Relaxed surfaces of CoP2O6 (C2/c)

Miller indices refer to the conventional cell with roughly a = 11.8 Å, b = 8.3 Å, c = 9.9 Å, beta = 118.7°. A slab's termination, or an adsorbate's site, needn't be the most stable one. Unless it was free, the lattice is the bulk crystal's, which may come from another functional.

A (11-1) slab (20 Co, 120 O and 40 P atoms), relaxed in r2SCAN+rVV10:
180
Lattice="11.075 0 0 3.8088 12.3092 0 0 0 32.4936" pbc="T T F"
O 9.69 1.135 6.786
O 6.057 7.29 6.786
P 9.442 1.226 8.207
P 5.809 7.381 8.207
O 8.026 1.957 8.506
O 4.393 8.111 8.506
O 10.429 2.382 8.882
O 6.796 8.536 8.882
O 9.492 0.059 9.156
O 5.859 6.214 9.156
O 6.484 3.451 9.743
O 13.925 9.605 9.743
P 7.155 2.125 9.808
O 1.333 3.515 9.818
P 3.522 8.279 9.807
O 8.775 9.67 9.819
O 6.272 0.937 10.023
P 11.471 2.376 10.035
O 2.639 7.092 10.023
P 7.838 8.53 10.035
Co 7.177 5.256 10.139
Co 3.544 11.411 10.139
O 1.008 0.991 10.211
O 8.45 7.146 10.211
Co 2.073 5.279 10.265
Co 9.515 11.433 10.265
O 9.11 4.55 10.815
O 5.477 10.705 10.815
O 3.71 4.49 10.933
O 11.152 10.645 10.933
O 8.223 2.166 11.03
O 4.59 8.321 11.03
Co 2.509 0.234 11.363
O 10.636 2.62 11.393
Co 9.951 6.389 11.363
O 7.003 8.774 11.393
O 3.487 1.978 11.586
P 9.198 3.267 11.648
O 10.929 8.133 11.586
P 5.565 9.421 11.649
O 11.835 5.373 11.87
O 8.202 11.527 11.87
P 3.623 3.402 11.954
O 6.654 5.252 12.037
P 11.065 9.557 11.954
O 14.096 11.407 12.037
O 4.908 3.556 12.897
O 12.35 9.711 12.897
O 2.411 3.768 12.976
O 9.853 9.922 12.976
O 9 3.363 13.105
O 5.367 9.517 13.105
O 1.788 0.259 13.168
P 5.803 4.858 13.166
P 12.475 4.984 13.195
O 9.23 6.414 13.168
P 13.245 11.013 13.166
P 8.842 11.138 13.195
O 4.763 6.041 13.403
O 12.205 12.195 13.403
O 5.943 0.09 13.563
O 2.31 6.244 13.563
O 11.571 4.617 14.3
O 7.938 10.772 14.3
P 7.258 0.297 14.448
P 3.625 6.452 14.448
O 6.51 4.572 14.467
O 13.952 10.727 14.467
P 1.726 0.439 14.621
P 9.167 6.594 14.621
O 7.367 1.731 14.741
O 3.734 7.885 14.741
O 0.424 1.303 14.919
O 7.866 7.458 14.919
Co 8.231 3.528 15.001
Co 4.598 9.683 15.001
O 2.892 1.435 15.073
O 10.334 7.59 15.073
O 9.175 5.384 15.525
O 5.542 11.539 15.525
O 3.624 5.44 15.57
O 11.066 11.594 15.57
O 4.787 2.73 15.998
O 9.923 2.826 16.019
O 12.229 8.884 15.998
O 6.29 8.98 16.02
P 10.595 1.493 16.221
Co 5.45 4.606 16.247
Co 10.987 4.606 16.247
P 6.962 7.648 16.221
Co 7.354 10.761 16.247
Co 12.892 10.761 16.247
P 3.937 1.565 16.273
P 11.379 7.719 16.273
O 4.609 0.232 16.474
O 9.745 0.328 16.495
O 12.051 6.386 16.474
O 6.112 6.483 16.495
O 7.275 3.772 16.924
O 3.642 9.927 16.924
O 1.724 3.828 16.968
O 9.166 9.982 16.968
O 0.565 1.622 17.42
O 8.007 7.777 17.42
Co 2.669 5.684 17.493
Co 10.11 11.839 17.493
O 3.033 1.754 17.574
O 10.475 7.909 17.574
O 7.165 1.327 17.752
O 3.532 7.481 17.752
P 1.732 2.618 17.873
P 9.174 8.773 17.873
P 7.274 2.76 18.046
O 4.39 4.64 18.027
P 3.641 8.915 18.046
O 11.831 10.794 18.027
O 10.403 4.595 18.193
O 6.77 10.75 18.194
O 8.59 2.968 18.931
O 4.956 9.122 18.931
O 6.136 3.171 19.09
O 13.578 9.326 19.09
O 1.669 2.798 19.326
P 9.499 4.228 19.299
P 5.096 4.354 19.328
O 9.111 8.953 19.326
P 5.866 10.383 19.299
P 12.538 10.508 19.328
O 1.899 5.849 19.388
O 9.341 12.004 19.388
O 8.488 5.444 19.517
O 4.855 11.599 19.517
O 5.991 5.656 19.597
O 13.433 11.81 19.597
O 4.245 3.96 20.456
P 7.277 5.81 20.539
O 11.687 10.115 20.456
P 14.718 11.964 20.539
O 10.139 3.84 20.624
O 6.506 9.994 20.624
P 12.777 5.945 20.845
P 9.144 12.1 20.845
O 11.045 1.079 20.908
O 7.413 7.234 20.908
O 3.896 0.438 21.101
Co 0.948 2.823 21.131
O 11.338 6.592 21.101
Co 8.39 8.978 21.131
O 6.309 0.891 21.463
O 2.676 7.046 21.463
O 7.189 4.722 21.561
O 3.556 10.876 21.561
O 1.789 4.662 21.678
O 9.231 10.816 21.678
Co 8.826 3.933 22.228
Co 5.193 10.088 22.228
O 2.449 2.066 22.283
O 9.891 8.221 22.283
Co 3.722 3.956 22.355
Co 11.164 10.111 22.355
P 3.061 0.682 22.459
O 8.26 2.12 22.47
P 10.503 6.836 22.459
O 4.627 8.275 22.47
P 7.378 0.933 22.686
O 9.566 5.697 22.675
P 3.745 7.087 22.686
O 5.933 11.851 22.675
O 4.416 5.761 22.75
O 11.858 11.916 22.75
O 5.04 2.998 23.337
O 12.482 9.153 23.337
O 4.104 0.676 23.612
O 11.546 6.83 23.612
O 6.507 1.101 23.987
O 2.874 7.255 23.987
P 5.09 1.831 24.287
P 12.532 7.986 24.286
O 4.842 1.922 25.707
O 12.284 8.077 25.707

A (11-1) slab (20 Co, 120 O and 40 P atoms), relaxed in r2SCAN+rVV10:
180
Lattice="11.075 0 0 3.8088 12.3092 0 0 0 31.0055" pbc="T T F"
O 3.692 4.878 7.075
O 11.134 11.033 7.075
O 3.547 2.304 7.309
O 10.989 8.459 7.309
P 3.705 3.686 7.901
P 11.147 9.84 7.901
Co 3.27 0.605 7.981
Co 10.712 6.76 7.981
O 11.839 5.267 8.127
O 8.206 11.422 8.127
O 6.922 5.172 8.283
O 14.364 11.327 8.283
O 4.978 3.587 8.9
O 12.419 9.741 8.9
O 2.539 3.738 9.073
O 9.981 9.893 9.073
O 1.903 0.396 9.304
P 5.948 4.801 9.29
O 9.345 6.551 9.304
P 13.39 10.956 9.29
P 1.521 4.893 9.373
P 8.962 11.047 9.373
O 4.903 6.009 9.593
O 12.345 12.163 9.593
O 6.032 0.05 9.722
O 2.399 6.205 9.722
O 11.773 4.485 10.54
O 8.14 10.64 10.54
P 7.367 0.274 10.558
P 3.734 6.428 10.558
O 6.476 4.433 10.689
O 13.918 10.588 10.689
P 1.73 0.434 10.771
O 7.492 1.728 10.809
P 9.172 6.589 10.771
O 3.859 7.883 10.809
O 0.379 1.202 11.066
O 7.82 7.357 11.066
O 2.818 1.436 11.372
Co 8.095 3.493 11.368
O 10.26 7.59 11.373
Co 4.462 9.647 11.368
O 9.201 5.294 11.551
O 5.567 11.448 11.551
O 3.679 5.48 11.746
O 11.121 11.635 11.746
O 4.776 2.694 12.238
O 9.916 2.781 12.16
O 12.218 8.849 12.238
O 6.283 8.936 12.161
P 10.593 1.453 12.394
Co 5.415 4.584 12.44
Co 11.022 4.556 12.372
P 6.96 7.607 12.394
Co 7.389 10.711 12.373
Co 12.857 10.738 12.44
P 3.911 1.543 12.531
P 11.353 7.697 12.531
O 4.579 0.204 12.677
O 9.751 0.295 12.724
O 6.118 6.45 12.725
O 12.021 6.358 12.678
O 1.739 3.816 13.194
O 7.229 3.793 13.217
O 3.596 9.948 13.217
O 9.181 9.97 13.194
O 0.594 1.604 13.558
Co 2.694 5.67 13.602
O 8.036 7.759 13.558
Co 10.136 11.825 13.602
O 3.045 1.754 13.856
O 10.487 7.908 13.856
O 7.15 1.328 13.963
O 3.517 7.483 13.963
P 1.72 2.612 14.107
P 9.162 8.767 14.107
P 7.243 2.748 14.314
O 4.367 4.599 14.271
O 10.292 4.603 14.256
P 3.61 8.903 14.314
O 6.659 10.758 14.256
O 11.809 10.754 14.271
O 8.567 2.964 15.175
O 4.934 9.119 15.175
O 6.101 3.133 15.367
P 9.47 4.262 15.428
O 13.543 9.288 15.367
P 5.837 10.417 15.428
O 1.881 5.813 15.45
O 9.323 11.968 15.45
O 1.576 2.78 15.555
P 5.062 4.33 15.578
O 8.431 5.459 15.638
O 9.018 8.934 15.555
P 12.504 10.485 15.578
O 4.798 11.614 15.638
O 5.965 5.628 15.831
O 13.407 11.783 15.831
O 10.165 3.993 16.734
P 7.289 5.845 16.692
O 6.532 10.148 16.734
P 14.731 11.999 16.692
O 4.24 3.989 16.75
O 11.682 10.144 16.75
P 12.812 5.98 16.898
P 9.179 12.135 16.899
O 11.015 1.11 17.042
O 7.382 7.264 17.042
O 4.045 0.684 17.149
O 11.487 6.839 17.149
O 6.496 0.834 17.447
Co 11.838 2.923 17.404
O 2.863 6.988 17.447
Co 8.205 9.077 17.404
O 1.719 4.777 17.812
O 7.303 4.799 17.788
O 9.16 10.931 17.812
O 3.67 10.954 17.788
O 8.414 2.143 18.281
O 2.511 2.234 18.328
O 4.781 8.298 18.281
O 9.953 8.389 18.328
P 3.179 0.895 18.475
P 10.621 7.05 18.475
P 7.572 0.985 18.612
Co 3.51 4.036 18.633
Co 9.117 4.009 18.566
P 3.939 7.14 18.611
Co 5.484 10.164 18.565
Co 10.952 10.191 18.633
O 4.616 5.812 18.845
O 9.756 5.898 18.767
O 12.058 11.966 18.845
O 6.123 12.053 18.767
O 10.853 3.113 19.26
O 7.22 9.267 19.26
O 5.332 3.299 19.454
O 12.774 9.454 19.454
O 4.272 1.002 19.633
Co 6.437 5.1 19.638
O 11.714 7.157 19.633
Co 13.879 11.254 19.638
O 6.712 1.236 19.94
O 3.079 7.391 19.939
O 10.674 0.71 20.196
P 5.36 2.004 20.235
O 7.041 6.864 20.196
P 12.802 8.158 20.235
O 8.056 4.159 20.316
O 4.423 10.314 20.316
P 10.798 2.164 20.448
P 7.165 8.319 20.448
O 2.76 4.108 20.465
O 10.201 10.262 20.466
O 1.058 2.388 21.284
O 8.5 8.543 21.284
O 9.629 2.584 21.413
O 5.996 8.739 21.413
P 1.937 3.7 21.633
P 9.379 9.855 21.633
O 5.187 2.042 21.702
P 8.584 3.791 21.716
O 12.63 8.197 21.702
P 4.951 9.946 21.716
O 11.994 4.855 21.932
O 8.36 11.009 21.932
O 9.555 5.006 22.105
O 5.922 11.161 22.105
O 7.611 3.42 22.723
O 3.977 9.575 22.722
O 2.693 3.325 22.879
O 10.135 9.48 22.879
Co 3.821 1.833 23.025
Co 11.263 7.988 23.024
P 10.827 4.907 23.105
P 7.194 11.062 23.105
O 3.543 0.134 23.697
O 10.985 6.289 23.697
O 10.84 3.714 23.93
O 7.207 9.869 23.93

A (11-1) slab with Co2 beyond the crystal's formula (22 Co, 120 O and 40 P atoms), relaxed in r2SCAN+rVV10:
182
Lattice="11.075 0 0 3.8088 12.3092 0 0 0 32.4936" pbc="T T F"
O 9.837 1.489 6.647
O 6.049 7.159 6.804
P 9.6 1.393 8.068
P 5.792 7.243 8.224
O 8.158 1.973 8.481
O 4.364 7.979 8.493
O 9.765 0.052 8.792
O 10.533 2.433 8.905
O 6.749 8.399 8.917
O 5.826 6.064 9.159
O 14.006 9.694 9.518
P 3.488 8.315 9.747
P 7.295 1.985 9.814
O 1.433 3.564 9.838
O 6.603 0.668 9.938
O 6.516 3.248 9.85
O 8.737 9.501 9.887
Co 3.936 11.517 9.945
O 2.496 7.236 10.029
Co 12.676 11.182 10.047
P 11.595 2.416 10.056
P 7.787 8.376 10.084
O 1.145 1.038 10.184
Co 7.158 5.124 10.164
Co 9.385 11.333 10.212
Co 2.093 5.366 10.308
O 8.379 6.988 10.255
O 9.099 4.447 10.823
O 5.573 10.689 10.839
O 8.399 2.011 11.001
O 3.74 4.569 11.015
O 4.494 8.385 11.001
O 11.089 10.459 10.953
Co 2.62 0.293 11.435
O 10.751 2.622 11.411
Co 9.932 6.29 11.433
O 6.926 8.634 11.425
O 3.594 2.024 11.582
P 9.273 3.185 11.66
O 10.915 8.015 11.748
P 5.548 9.403 11.652
O 13.855 11.294 11.828
O 11.833 5.356 11.896
O 8.175 11.506 11.872
P 3.651 3.443 11.991
O 6.637 5.228 12.047
P 10.996 9.444 12.069
O 4.888 3.6 12.998
O 2.392 3.724 12.98
O 12.258 9.704 13.011
O 9.769 9.876 12.998
O 1.627 0.28 13.145
O 9.042 3.252 13.113
O 5.316 9.493 13.103
P 13.188 11.01 13.126
P 5.819 4.881 13.213
P 12.48 4.956 13.209
O 9.077 6.344 13.191
P 8.797 11.132 13.2
O 12.187 12.222 13.369
O 5.93 0.059 13.549
O 4.819 6.098 13.464
O 2.344 6.199 13.567
O 11.572 4.601 14.315
O 7.882 10.789 14.3
P 7.24 0.301 14.435
O 14.001 10.792 14.365
O 6.55 4.6 14.5
P 3.634 6.459 14.474
P 1.714 0.454 14.604
P 9.155 6.569 14.639
O 7.321 1.735 14.729
O 3.682 7.897 14.762
O 2.985 1.37 14.949
O 0.518 1.413 15.031
Co 8.238 3.521 15.011
O 7.936 7.516 15.028
O 10.407 7.515 14.964
Co 4.594 9.684 14.996
O 5.524 11.552 15.506
O 11.083 11.591 15.545
O 3.649 5.447 15.6
O 9.179 5.378 15.567
O 4.746 2.749 16.027
O 12.201 8.894 15.967
O 6.259 8.976 16.034
O 9.888 2.823 16.051
P 3.934 1.543 16.225
Co 11.007 4.598 16.25
P 11.383 7.701 16.217
Co 7.336 10.77 16.247
Co 12.895 10.76 16.214
P 10.601 1.515 16.272
Co 5.448 4.607 16.283
P 6.96 7.666 16.28
O 4.646 0.235 16.446
O 9.788 0.309 16.47
O 12.084 6.391 16.463
O 6.142 6.473 16.53
O 3.619 9.92 16.898
O 9.164 9.989 16.93
O 1.744 3.815 16.991
O 7.26 3.776 16.952
O 2.941 1.646 17.466
O 11.549 1.689 17.548
Co 2.674 5.683 17.501
O 7.936 7.852 17.533
O 10.407 7.852 17.469
Co 10.105 11.846 17.486
O 3.586 7.47 17.735
O 7.213 1.323 17.768
P 1.745 2.604 17.893
P 9.188 8.799 17.858
P 3.634 8.909 18.023
O 11.793 10.768 17.997
P 7.294 2.757 18.062
O 4.342 4.576 18.132
O 10.462 4.578 18.197
O 6.771 10.766 18.182
O 8.604 2.999 18.948
O 4.924 9.168 18.93
O 13.524 9.27 19.033
O 6.156 3.145 19.128
P 9.546 4.235 19.297
O 9.266 9.023 19.306
P 5.863 10.411 19.288
P 12.524 10.487 19.285
O 1.833 2.778 19.352
P 5.155 4.357 19.371
O 1.951 5.875 19.394
O 9.301 12.116 19.385
O 8.574 5.491 19.499
O 6.085 5.664 19.486
O 4.876 11.644 19.517
O 13.455 11.767 19.499
P 7.347 5.924 20.428
O 11.706 10.14 20.45
P 14.692 11.925 20.506
O 10.168 3.861 20.625
O 6.51 10.011 20.601
O 4.488 4.073 20.669
O 7.428 7.352 20.75
P 12.795 5.965 20.845
P 9.07 12.182 20.837
O 10.94 1.035 20.915
O 3.784 0.436 21.086
Co 11.914 2.766 21.062
O 11.417 6.733 21.072
Co 8.411 9.077 21.065
O 6.136 1.047 21.496
O 7.254 4.908 21.544
O 2.774 6.982 21.496
O 3.528 10.799 21.483
O 1.695 4.678 21.658
O 9.244 10.921 21.675
O 9.964 8.38 22.243
Co 5.175 10.001 22.189
O 2.314 2.02 22.313
Co 8.958 4.034 22.285
Co 11.184 10.243 22.333
P 2.939 0.642 22.442
P 10.555 6.991 22.414
Co 5.668 4.185 22.45
O 4.772 8.132 22.468
O 7.931 2.39 22.559
Co 3.332 3.851 22.552
O 9.606 5.866 22.61
O 11.827 12.119 22.647
P 7.239 1.073 22.683
P 3.78 7.052 22.75
O 5.835 11.803 22.659
O 4.338 5.673 22.978
O 12.518 9.303 23.336
O 4.001 0.626 23.592
O 11.594 6.969 23.581
O 4.769 3.006 23.706
O 6.376 1.085 24.017
O 2.905 7.388 24.004
P 12.551 8.124 24.272
P 4.934 1.665 24.43
O 12.294 8.21 25.692
O 4.697 1.569 25.85

A (11-1) slab with CoP2O4 beyond the crystal's formula (20 Co, 118 O and 40 P atoms), relaxed in r2SCAN+rVV10:
178
Lattice="11.075 0 0 3.8088 12.3092 0 0 0 32.4936" pbc="T T F"
O 6.009 7.078 6.879
P 9.587 1.083 8.016
P 5.794 7.264 8.298
O 14.112 12.115 8.436
O 4.388 8.027 8.577
O 6.797 8.45 8.873
O 8.194 0.991 9.01
O 10.334 2.305 8.995
O 7.006 3.254 9.317
O 5.852 6.15 9.315
O 1.279 3.466 9.849
O 13.848 9.489 9.791
O 8.71 9.69 9.819
P 7.289 1.9 9.892
P 3.493 8.188 9.867
P 7.839 8.497 10.035
P 11.422 2.324 10.101
Co 7.225 5.071 10.081
O 2.646 6.979 10.081
Co 3.563 11.283 10.06
O 8.496 7.137 10.204
O 0.985 0.96 10.287
O 6.102 1.047 10.277
Co 2.07 5.178 10.305
Co 9.434 11.479 10.316
O 5.46 10.64 10.799
O 9.109 4.516 10.887
O 11.093 10.663 10.911
O 3.697 4.363 10.985
O 4.55 8.274 11.095
O 8.15 2.164 11.247
Co 2.442 0.166 11.409
Co 9.952 6.374 11.385
O 6.98 8.704 11.388
O 10.615 2.585 11.477
O 10.923 8.14 11.556
O 3.421 1.886 11.706
P 5.558 9.373 11.659
P 9.194 3.254 11.754
O 11.819 5.37 11.885
P 11.042 9.564 11.928
O 14.023 11.443 11.931
O 8.141 11.487 11.911
P 3.563 3.313 12.043
O 6.579 4.987 11.968
O 12.334 9.733 12.858
O 4.81 3.483 13.03
O 2.329 3.722 13.014
O 9.839 9.903 12.968
O 5.392 9.514 13.116
P 13.233 11.037 13.105
O 1.659 0.209 13.192
O 9.056 3.4 13.213
P 5.771 4.759 13.172
P 12.452 4.983 13.213
O 9.161 6.428 13.168
P 8.824 11.108 13.215
O 4.788 6.002 13.378
O 12.197 12.216 13.377
O 5.927 0.063 13.561
O 2.335 6.212 13.554
O 11.532 4.668 14.317
O 7.94 10.729 14.331
P 7.25 0.297 14.428
P 3.656 6.432 14.429
O 13.97 10.747 14.39
O 6.502 4.554 14.473
P 1.722 0.434 14.639
P 9.153 6.602 14.625
O 7.334 1.729 14.731
O 3.765 7.869 14.706
O 0.508 1.389 15.019
O 2.976 1.373 14.97
Co 8.208 3.529 15.041
O 7.881 7.496 14.961
O 10.362 7.569 15.031
Co 4.594 9.683 14.999
O 9.157 5.401 15.54
O 11.087 11.588 15.547
O 3.654 5.441 15.572
O 5.538 11.548 15.564
O 4.761 2.739 16.031
O 9.895 2.833 16.045
O 12.221 8.892 15.982
O 6.263 8.976 16.042
P 3.939 1.54 16.235
Co 10.979 4.616 16.243
P 11.386 7.712 16.247
Co 12.897 10.761 16.213
P 10.594 1.517 16.263
Co 5.445 4.606 16.284
P 6.956 7.655 16.25
Co 7.363 10.75 16.254
O 4.639 0.225 16.452
O 9.773 0.318 16.466
O 12.079 6.391 16.455
O 6.122 6.475 16.515
O 1.729 3.818 16.933
O 7.255 3.778 16.95
O 3.614 9.926 16.925
O 9.185 9.965 16.957
O 2.951 1.668 17.478
O 11.557 1.684 17.527
Co 2.673 5.683 17.498
O 7.981 7.797 17.466
O 10.462 7.871 17.536
Co 10.134 11.838 17.456
O 7.2 1.328 17.766
O 3.502 7.498 17.791
P 1.736 2.623 17.858
P 9.189 8.765 17.872
O 11.84 10.812 18.024
P 7.283 2.761 18.069
O 4.372 4.62 18.107
P 3.611 8.935 18.069
O 10.402 4.637 18.166
O 6.811 10.699 18.18
O 8.607 2.994 18.937
O 4.932 9.154 18.943
O 6.145 3.15 19.12
O 13.554 9.364 19.12
O 1.8 2.848 19.305
P 9.518 4.259 19.282
O 9.181 8.938 19.329
P 5.89 10.384 19.284
P 12.572 10.608 19.326
O 9.286 11.967 19.284
P 5.109 4.329 19.392
O 1.875 5.853 19.381
O 8.504 5.464 19.529
O 4.938 11.645 19.483
O 13.532 11.884 19.467
O 6.008 5.634 19.639
O 11.764 10.38 20.529
P 14.779 12.054 20.454
O 4.32 3.924 20.566
O 10.202 3.88 20.586
P 7.3 5.803 20.569
O 6.523 9.997 20.612
P 9.148 12.112 20.743
O 11.112 1.172 20.791
P 12.784 5.994 20.838
O 7.419 7.227 20.94
O 3.918 0.472 21.02
Co 1.016 2.891 21.088
O 11.362 6.663 21.109
Co 8.39 8.993 21.112
O 6.384 0.893 21.249
O 2.717 7.093 21.402
O 3.57 11.004 21.512
O 7.249 4.704 21.586
O 9.233 10.851 21.61
O 1.807 4.727 21.698
O 8.431 2.011 22.221
O 2.473 2.098 22.21
Co 8.908 3.888 22.181
Co 5.197 10.189 22.192
O 9.846 8.23 22.293
P 3.112 0.734 22.396
Co 3.704 4.084 22.437
O 4.621 8.388 22.415
Co 11.118 10.296 22.416
P 10.503 6.87 22.462
P 7.245 1.158 22.605
P 3.774 7.179 22.63
O 5.988 11.901 22.648
O 9.633 5.677 22.678
O 4.495 5.878 22.706
O 12.49 9.216 23.182
O 11.336 12.113 23.181
O 4.199 0.753 23.502
O 6.338 2.067 23.486
O 11.546 6.917 23.624
O 2.879 7.34 23.919
O 4.229 3.252 24.062
P 12.548 8.102 24.199
P 4.946 1.975 24.481
O 12.333 8.289 25.618

A (11-1) slab with Co2P2O4 beyond the crystal's formula (22 Co, 124 O and 42 P atoms), relaxed in r2SCAN+rVV10:
188
Lattice="11.075 0 0 3.8088 12.3092 0 0 0 32.4936" pbc="T T F"
O 6.166 7.523 6.766
O 9.563 0.727 6.888
P 5.932 7.438 8.191
P 9.338 0.947 8.299
P 11.027 7.253 8.262
O 11.528 8.65 8.543
O 7.935 1.663 8.581
O 4.477 8.08 8.555
O 10.323 2.085 8.917
O 6.033 6.171 8.988
O 6.839 8.565 8.991
Co 12.303 10.228 9.268
O 13.231 12.06 9.274
O 11.233 6.28 9.45
O 1.179 3.443 9.714
O 6.56 3.436 9.69
O 3.033 9.601 9.844
P 7.103 2.069 9.877
P 3.669 8.225 9.891
O 8.872 9.62 9.899
P 11.42 2.266 10.029
Co 7.269 5.246 10.119
Co 1.854 5.317 10.14
O 2.756 7.091 10.124
P 7.917 8.501 10.117
O 1.05 0.927 10.212
O 6.136 0.973 10.167
O 8.496 7.107 10.229
Co 3.839 11.468 10.263
Co 9.443 11.45 10.32
O 3.534 4.529 10.833
O 9.116 4.455 10.802
O 11.196 10.603 10.944
O 5.614 10.67 10.873
O 8.189 2.094 11.071
O 4.741 8.286 11.077
Co 10.13 6.309 11.27
Co 2.616 0.267 11.408
O 10.602 2.489 11.392
O 3.507 2.024 11.506
O 7.121 8.752 11.499
P 9.191 3.2 11.658
O 10.993 8.124 11.663
P 5.688 9.402 11.727
P 3.609 3.453 11.864
O 11.826 5.231 11.916
O 8.194 11.529 11.943
O 6.665 5.405 11.992
P 11.091 9.539 12.029
O 14.055 11.372 12.035
O 4.966 3.629 12.698
O 2.504 3.762 13.013
O 12.351 9.728 12.982
O 9.879 9.949 12.99
O 9.011 3.319 13.113
P 5.812 4.924 13.089
O 9.313 6.458 13.114
O 1.717 0.254 13.159
P 12.504 4.917 13.227
O 5.43 9.506 13.169
P 13.258 11.029 13.214
P 8.855 11.147 13.249
O 4.733 6.062 13.367
O 12.218 12.213 13.439
O 5.952 0.096 13.614
O 2.276 6.234 13.571
O 11.636 4.518 14.349
O 6.497 4.58 14.388
P 3.604 6.464 14.425
O 7.977 10.736 14.355
P 7.272 0.306 14.493
O 13.981 10.762 14.505
P 1.707 0.427 14.616
P 9.184 6.606 14.567
O 3.705 7.899 14.719
O 7.376 1.738 14.783
O 7.857 7.437 14.869
O 0.426 1.305 14.96
O 2.901 1.405 15.038
Co 8.232 3.543 14.986
Co 4.604 9.674 15.041
O 10.302 7.623 15.111
O 9.19 5.378 15.453
O 5.544 11.524 15.518
O 3.631 5.456 15.552
O 11.089 11.592 15.606
O 4.774 2.732 15.944
O 9.906 2.819 16.039
O 12.211 8.906 16.026
O 6.307 8.963 16.028
P 3.939 1.559 16.239
Co 5.439 4.603 16.19
Co 10.987 4.607 16.231
P 6.985 7.628 16.197
P 10.596 1.499 16.258
P 11.359 7.74 16.3
Co 7.357 10.76 16.266
Co 12.904 10.765 16.307
O 4.629 0.239 16.458
O 12.037 6.405 16.469
O 6.133 6.461 16.47
O 9.761 0.326 16.554
O 7.255 3.775 16.892
O 3.638 9.911 16.945
O 1.725 3.843 16.979
O 9.154 9.989 17.044
O 8.042 7.745 17.385
O 0.559 1.653 17.459
O 3.034 1.753 17.538
Co 2.665 5.694 17.456
Co 10.112 11.824 17.511
O 10.487 7.93 17.628
O 7.159 1.32 17.714
O 3.564 7.468 17.778
P 1.753 2.631 17.881
P 9.16 8.761 17.93
P 7.263 2.752 18.004
O 4.363 4.605 17.993
O 10.367 4.631 18.142
P 3.665 8.903 18.072
O 6.707 10.85 18.148
O 11.847 10.787 18.109
O 8.583 2.962 18.883
O 4.993 9.134 18.925
O 6.126 3.154 19.058
O 13.611 9.305 19.13
P 9.489 4.22 19.248
O 1.743 2.804 19.338
P 5.086 4.338 19.283
O 1.839 5.862 19.328
P 5.84 10.45 19.27
O 9.031 8.91 19.383
P 12.532 10.443 19.408
O 9.333 12.049 19.384
O 8.465 5.418 19.507
O 5.993 5.639 19.515
O 4.765 11.605 19.484
O 13.378 11.739 19.799
O 4.289 3.995 20.463
P 7.254 5.829 20.468
O 11.679 9.962 20.505
O 10.15 3.838 20.554
O 6.518 10.137 20.581
P 14.735 11.914 20.633
P 12.656 5.965 20.77
O 7.351 7.243 20.834
P 9.153 12.168 20.839
O 11.028 1.034 20.99
O 11.222 6.615 20.998
O 3.934 0.569 21.105
Co 11.919 2.791 21.089
Co 8.214 9.058 21.228
O 6.346 0.964 21.426
O 2.527 7.082 21.42
O 1.655 4.698 21.624
O 7.148 4.764 21.553
O 3.735 10.839 21.664
O 9.228 10.912 21.695
Co 3.43 3.9 22.234
Co 8.902 3.917 22.177
O 2.41 2.132 22.285
O 8.399 2.085 22.33
O 9.848 8.261 22.268
P 10.427 6.866 22.38
O 4.513 8.277 22.373
Co 5.415 10.051 22.357
Co 11.075 10.121 22.378
P 3.115 0.793 22.468
P 7.432 0.99 22.62
O 9.472 5.747 22.599
P 3.6 7.143 22.606
O 4.235 5.766 22.653
O 6.09 11.925 22.783
O 11.784 11.931 22.806
O 7.111 9.087 23.048
O 5.113 3.308 23.223
Co 6.04 5.14 23.228
O 11.506 6.803 23.506
O 12.31 9.197 23.509
O 4.212 0.973 23.58
O 6.6 1.395 23.916
O 2.793 7.288 23.942
O 6.815 6.717 23.954
P 5.197 2.111 24.198
P 7.316 8.115 24.236
P 12.412 7.929 24.307
O 4.972 2.331 25.609
O 12.177 7.844 25.731
